Relaxed surfaces of ScIn3S6 (I41/amd)

Miller indices refer to the conventional cell with roughly a = 7.6 Å, c = 32.1 Å. A slab's termination, or an adsorbate's site, needn't be the most stable one. Unless it was free, the lattice is the bulk crystal's, which may come from another functional.

A (001) slab (12 In, 24 S and 4 Sc atoms), relaxed in r2SCAN+rVV10:
40
Lattice="7.5524 0 0 0 7.5524 0 0 0 28.7858" pbc="T T F"
S 1.694 1.888 7.266
S 5.858 1.888 7.266
S 1.746 5.664 7.72
S 5.807 5.664 7.72
In 0 3.785 7.829
In 0 7.544 7.829
In 3.776 1.888 8.621
S 3.776 3.829 10.243
S 3.776 7.499 10.243
Sc 1.937 5.664 10.257
Sc 5.615 5.664 10.257
S 0 3.891 10.394
S 0 7.438 10.394
In 0 1.888 11.843
S 1.953 5.664 12.83
S 5.599 5.664 12.83
In 3.776 3.922 12.96
In 3.776 7.406 12.96
S 2.068 1.888 13.156
S 5.485 1.888 13.156
S 3.776 0.18 15.63
S 3.776 3.596 15.63
In 1.742 1.888 15.826
In 5.81 1.888 15.826
S 0 0.065 15.955
S 0 3.711 15.955
In 3.776 5.664 16.943
S 1.774 5.664 18.391
S 5.779 5.664 18.391
Sc 0 0.049 18.528
S 1.835 1.888 18.543
S 5.718 1.888 18.543
Sc 0 3.727 18.528
In 3.776 1.888 20.164
In 1.88 5.664 20.957
In 5.673 5.664 20.957
S 0 3.918 21.066
S 0 7.41 21.066
S 3.776 3.97 21.52
S 3.776 7.358 21.52

A (001) slab (24 In, 48 S and 8 Sc atoms), relaxed in r2SCAN+rVV10 with the first 40 atoms held:
80
Lattice="7.5524 0 0 0 7.5524 0 0 0 45.1805" pbc="T T F"
S 3.776 0.172 15.647
S 3.776 3.604 15.647
In 1.737 1.888 15.79
In 5.815 1.888 15.79
S 0 0.055 15.931
S 0 3.721 15.931
In 3.776 5.664 17
Sc 0 0 18.492
S 1.803 1.888 18.486
S 5.75 1.888 18.486
Sc 0 3.776 18.492
S 1.803 5.664 18.497
S 5.75 5.664 18.497
In 3.776 1.888 19.983
S 0 3.831 21.052
S 0 7.497 21.052
In 1.737 5.664 21.194
In 5.815 5.664 21.194
S 3.776 3.948 21.336
S 3.776 7.38 21.336
S 2.06 5.664 23.845
S 5.492 5.664 23.845
In 3.776 0.151 23.987
In 3.776 3.625 23.987
S 1.943 1.888 24.128
S 5.609 1.888 24.128
In 0 5.664 25.198
S 0 0.085 26.694
S 3.776 0.085 26.684
Sc 1.888 1.888 26.689
Sc 5.664 1.888 26.689
S 0 3.691 26.694
S 3.776 3.691 26.684
In 3.776 5.664 28.18
S 1.833 1.888 29.25
S 5.72 1.888 29.25
In 0 0.151 29.391
In 0 3.625 29.391
S 1.716 5.664 29.533
S 5.836 5.664 29.533
S 1.695 1.888 7.274
S 5.858 1.888 7.274
S 1.746 5.664 7.725
S 5.807 5.664 7.725
In 0 3.785 7.835
In 0 7.544 7.835
In 3.776 1.888 8.632
S 3.776 3.829 10.253
Sc 1.94 5.664 10.264
Sc 5.612 5.664 10.264
S 3.776 7.499 10.253
S 0 3.893 10.4
S 0 7.436 10.4
In 0 1.888 11.841
S 1.949 5.664 12.836
S 5.603 5.664 12.836
In 3.776 3.931 12.982
In 3.776 7.397 12.982
S 2.074 1.888 13.147
S 5.479 1.888 13.147
S 0 3.962 32.034
S 0 7.367 32.034
In 2.043 5.664 32.198
In 5.509 5.664 32.198
S 3.776 3.837 32.345
S 3.776 7.491 32.345
In 0 1.888 33.339
S 2.005 1.888 34.781
S 5.548 1.888 34.781
Sc 3.776 3.828 34.917
S 1.941 5.664 34.928
S 5.611 5.664 34.928
Sc 3.776 7.5 34.917
In 0 5.664 36.548
In 1.897 1.888 37.345
In 5.656 1.888 37.345
S 3.776 0.142 37.455
S 3.776 3.634 37.455
S 0 0.194 37.906
S 0 3.583 37.906
